Relaxed structures: MgS0.9375Se0.0625/Hg0.1875Zn0.5625Cd0.25S0.4375Se0.4375Te0.125 on InP(001)

Each layer is strained to the substrate's lattice, and an alloy is one quasirandom cell.

Bulk Hg0.1875Zn0.5625Cd0.25S0.4375Se0.4375Te0.125, strained in its (001) plane (4 Cd, 3 Hg, 7 S, 7 Se, 2 Te and 9 Zn atoms), relaxed in r2SCAN+rVV10:
32
Lattice="8.3226 0 0 0 8.3226 0 0 0 11.2945" pbc="T T T"
Cd 4.303 0.046 0.596
Hg 8.204 8.301 0.56
Zn 4.185 4.141 0.831
Cd 0.002 4.176 0.781
S 6.14 4.049 2.143
S 2.203 4.301 2.129
Te 2.076 8.178 2.243
Se 6.249 0.122 2.327
Zn 6.265 2.21 3.576
Cd 6.2 6.151 3.592
Hg 2.085 2.222 3.669
Zn 2.119 6.026 3.744
S 8.149 2.253 4.935
S 0.067 6.073 4.927
Se 4.338 2.102 5.085
S 4.095 6.213 5.064
Hg 8.272 0.005 6.254
Zn 4.319 4.24 6.345
Zn 8.125 4.169 6.264
Zn 4.194 8.241 6.324
Te 2.045 4.093 7.602
Se 2.185 0.077 7.725
S 6.247 4.204 7.688
Se 6.127 8.285 7.844
Zn 6.204 2.211 9.008
Zn 6.273 6.11 9.096
Zn 2.121 2.048 9.155
Cd 2.056 6.279 9.279
Se 8.288 2.141 10.354
Se 4.193 2.255 10.49
S 8.145 6.16 10.475
Se 4.332 6.081 10.609

A superlattice of the two layers (7 Cd, 5 Hg, 24 Mg, 35 S, 10 Se, 3 Te and 12 Zn atoms), relaxed in r2SCAN:
96
Lattice="8.3226 0 0 0 8.3226 0 0 0 32.9725" pbc="T T T"
Mg 0.003 8.29 0.576
Mg 8.319 4.159 0.72
Mg 4.147 8.23 0.678
Mg 4.154 4.218 0.8
S 2.052 8.307 1.965
S 6.261 8.263 1.952
S 2.057 4.153 2.057
S 6.256 4.188 2.055
Mg 2.081 2.046 3.314
Mg 6.234 2.041 3.271
Mg 2.06 6.254 3.337
Mg 6.253 6.254 3.365
S 4.168 2.061 4.619
S 8.308 2.062 4.596
S 4.15 6.244 4.648
S 0.003 6.244 4.674
Mg 8.318 0.02 5.945
Mg 8.318 4.127 5.929
Mg 4.16 0 5.968
Mg 4.16 4.146 5.953
S 2.064 0.017 7.256
S 6.252 0.014 7.262
S 2.063 4.138 7.262
S 6.253 4.141 7.267
Mg 2.007 6.247 8.545
Mg 2.066 2.071 8.609
Mg 6.253 2.072 8.614
Mg 6.311 6.245 8.552
S 4.157 2.065 9.91
Se 4.157 6.266 9.919
S 0.001 2.059 9.952
S 0 6.269 9.958
Mg 0.006 4.16 11.243
Mg 0 0.01 11.335
Mg 4.159 0.07 11.331
Mg 4.153 4.101 11.263
S 6.24 4.146 12.533
S 2.08 4.158 12.559
S 2.096 0.021 12.675
S 6.225 0.033 12.673
Mg 2.093 2.136 13.944
Mg 2.122 6.206 13.924
Mg 6.206 6.194 13.879
Mg 6.221 2.153 13.952
S 8.306 6.158 15.124
S 0.001 2.182 15.193
S 4.149 2.276 15.294
S 4.188 6.093 15.276
Cd 4.225 0.024 16.506
Hg 8.283 8.306 16.495
Zn 4.168 4.191 16.716
Cd 0.026 4.198 16.767
S 6.122 4.097 18.064
S 2.227 4.324 18.104
Se 6.238 0.133 18.179
Te 2.084 8.191 18.25
Zn 6.255 2.217 19.473
Cd 6.201 6.193 19.527
Hg 2.102 2.252 19.636
Zn 2.126 6.031 19.726
S 8.136 2.262 20.861
S 0.059 6.087 20.889
Se 4.362 2.108 21.036
S 4.111 6.225 21.033
Hg 8.269 0.029 22.218
Zn 8.125 4.168 22.213
Zn 4.33 4.241 22.306
Zn 4.196 8.255 22.294
Te 2.049 4.092 23.567
Se 2.186 0.084 23.699
S 6.254 4.203 23.655
Se 6.127 8.291 23.818
Zn 6.206 2.216 24.984
Zn 2.129 2.053 25.139
Zn 6.274 6.106 25.064
Cd 2.063 6.279 25.256
Se 8.286 2.141 26.332
S 8.144 6.164 26.448
Se 4.205 2.261 26.482
Se 4.343 6.069 26.599
Hg 8.166 8.307 27.842
Cd 4.354 0.045 27.871
Zn 4.197 4.136 28.143
Cd 8.311 4.178 28.05
S 2.184 4.278 29.414
S 6.164 4.028 29.477
Te 2.086 8.157 29.456
Se 6.253 0.107 29.662
Hg 2.041 2.173 30.912
Zn 6.298 2.196 30.948
Cd 6.227 6.12 30.946
Zn 2.104 6.036 30.995
S 8.193 2.13 32.331
S 0.117 6.153 32.278
S 4.05 6.168 32.319
Se 4.287 2.115 32.362
